Relaxed structures: Pm-3m FeRh(100) on Fm-3m Cu(111)

3 cells of FeRh(100) on 5 of Cu(111), with [011] along [1-21]; the film is strained by +3.6% and −0.3% in the plane and −1.8% along its normal. The learned potential PET-MAD placed the film on the substrate, for up to three pairs of terminations. DFT then relaxed up to 6 Å on each side of the interface, with the rest of the substrate held and the rest of the film rigid, and the same atoms of each slab alone.

The interface (30 Cu, 12 Fe and 12 Rh atoms), relaxed in r2SCAN+rVV10:
54
Lattice="0 4.3716 0 -6.3098 -2.1858 0 0 0 35.84" pbc="T T F"
Cu -5.047 -1.462 6.644
Cu -3.785 0.724 6.644
Cu -1.261 0.724 6.644
Cu -2.523 2.909 6.644
Cu 0.001 2.909 6.644
Cu -3.786 -0.734 8.671
Cu -5.048 1.452 8.671
Cu -2.524 1.452 8.671
Cu 0 1.452 8.671
Cu -1.262 3.638 8.671
Cu -6.305 -2.184 10.704
Cu -5.043 0.002 10.704
Cu -2.519 0.002 10.704
Cu -3.781 2.188 10.704
Cu -1.257 2.188 10.704
Cu -0.001 2.931 12.741
Cu -5.043 -1.449 12.751
Cu -3.786 0.73 12.773
Cu -1.268 0.739 12.75
Cu -2.526 2.917 12.772
Cu -6.304 -0.699 14.755
Cu -3.775 -0.742 14.837
Cu -2.523 1.447 14.836
Cu -5.044 1.485 14.801
Cu -1.253 3.673 14.794
Cu -6.306 -2.077 16.844
Cu -5.06 0.042 16.796
Cu -1.234 2.236 16.791
Cu -2.524 -0.064 16.937
Cu -3.77 2.118 16.952
Fe -4.139 -0.769 18.907
Fe -6.292 0.92 18.865
Fe -2.099 1.395 18.906
Rh -6.28 -1.024 20.399
Rh -4.183 1.264 20.383
Rh -2.07 3.44 20.387
Fe -4.174 -0.928 21.835
Fe -6.28 1.203 21.831
Fe -2.078 1.252 21.835
Rh -6.28 -0.963 23.317
Rh -4.177 1.245 23.315
Rh -2.073 3.429 23.315
Fe -4.177 -0.946 24.789
Fe -6.28 1.239 24.789
Fe -2.074 1.24 24.789
Rh -6.28 -0.946 26.255
Rh -4.177 1.239 26.255
Rh -2.074 3.425 26.255
Fe -4.177 -0.946 27.72
Fe -6.28 1.239 27.72
Fe -2.074 1.24 27.72
Rh -6.28 -0.946 29.186
Rh -4.177 1.239 29.186
Rh -2.074 3.425 29.186

The strained slab of Pm-3m FeRh(100) alone (12 Fe and 12 Rh atoms), relaxed in r2SCAN+rVV10:
24
Lattice="0 4.3716 0 -6.3098 -2.1858 0 0 0 24" pbc="T T F"
Fe -4.229 -1.113 6.964
Fe -1.973 1.068 6.963
Fe -6.264 1.555 6.983
Rh -6.257 -0.752 8.335
Rh -4.107 1.143 8.3
Rh -2.1 3.327 8.302
Fe -4.164 -1.002 9.794
Fe -2.042 1.181 9.792
Fe -6.257 1.353 9.758
Rh -6.258 -0.912 11.266
Rh -4.155 1.217 11.255
Rh -2.049 3.403 11.255
Fe -4.154 -0.951 12.733
Fe -6.258 1.234 12.733
Fe -2.051 1.234 12.733
Rh -6.258 -0.951 14.198
Rh -4.154 1.234 14.198
Rh -2.051 3.42 14.198
Fe -4.154 -0.951 15.664
Fe -6.258 1.234 15.664
Fe -2.051 1.234 15.664
Rh -6.258 -0.951 17.129
Rh -4.154 1.234 17.129
Rh -2.051 3.42 17.129

The interface (30 Cu, 12 Fe and 12 Rh atoms), relaxed in r2SCAN+rVV10:
54
Lattice="0 4.3716 0 -6.3098 -2.1858 0 0 0 35.84" pbc="T T F"
Cu -5.047 -1.462 6.641
Cu -3.785 0.724 6.641
Cu -1.261 0.724 6.641
Cu -2.523 2.909 6.641
Cu 0.001 2.909 6.641
Cu -3.786 -0.734 8.668
Cu -5.048 1.452 8.668
Cu -2.524 1.452 8.668
Cu 0 1.452 8.668
Cu -1.262 3.638 8.668
Cu -6.305 -2.184 10.701
Cu -5.043 0.002 10.701
Cu -2.519 0.002 10.701
Cu -3.781 2.188 10.701
Cu -1.257 2.188 10.701
Cu -1.26 0.737 12.743
Cu -2.524 2.923 12.744
Cu -5.046 -1.454 12.764
Cu -6.308 0.732 12.754
Cu -3.785 0.732 12.755
Cu -3.769 -0.725 14.809
Cu -5.041 1.446 14.812
Cu -2.514 1.481 14.781
Cu -0.003 1.46 14.81
Cu -1.257 3.666 14.782
Cu -2.487 0.082 16.843
Cu -1.279 2.267 16.844
Cu -5.038 -0.092 16.868
Cu -6.285 2.153 16.855
Cu -3.789 2.154 16.852
Rh -0.825 1.078 18.976
Rh -5.032 1.173 18.984
Rh -2.93 3.262 18.975
Fe -5.032 -1.039 20.288
Fe -2.926 1.092 20.289
Fe -0.829 3.279 20.288
Rh -5.032 1.125 21.84
Rh -0.825 1.104 21.84
Rh -2.929 3.29 21.84
Fe -5.032 -1.068 23.278
Fe -2.928 1.106 23.279
Fe -0.826 3.292 23.278
Rh -5.032 1.11 24.768
Rh -0.826 1.11 24.768
Rh -2.929 3.296 24.768
Fe -5.032 -1.076 26.233
Fe -2.929 1.11 26.233
Fe -0.826 3.296 26.233
Rh -5.032 1.11 27.699
Rh -0.826 1.11 27.699
Rh -2.929 3.296 27.699
Fe -5.032 -1.076 29.164
Fe -2.929 1.11 29.164
Fe -0.826 3.296 29.164

The strained slab of Pm-3m FeRh(100) alone (12 Fe and 12 Rh atoms), relaxed in r2SCAN+rVV10:
24
Lattice="0 4.3716 0 -6.3098 -2.1858 0 0 0 24" pbc="T T F"
Rh -5.033 1.118 6.965
Rh -0.826 1.118 6.965
Rh -2.93 3.304 6.965
Fe -5.033 -1.067 8.237
Fe -2.93 1.118 8.237
Fe -0.827 3.304 8.237
Rh -5.033 1.118 9.808
Rh -0.827 1.118 9.808
Rh -2.93 3.304 9.808
Fe -5.033 -1.068 11.238
Fe -2.93 1.118 11.238
Fe -0.827 3.304 11.238
Rh -5.033 1.118 12.733
Rh -0.827 1.118 12.733
Rh -2.93 3.304 12.733
Fe -5.033 -1.068 14.198
Fe -2.93 1.118 14.198
Fe -0.827 3.304 14.198
Rh -5.033 1.118 15.664
Rh -0.827 1.118 15.664
Rh -2.93 3.304 15.664
Fe -5.033 -1.068 17.129
Fe -2.93 1.118 17.129
Fe -0.827 3.304 17.129
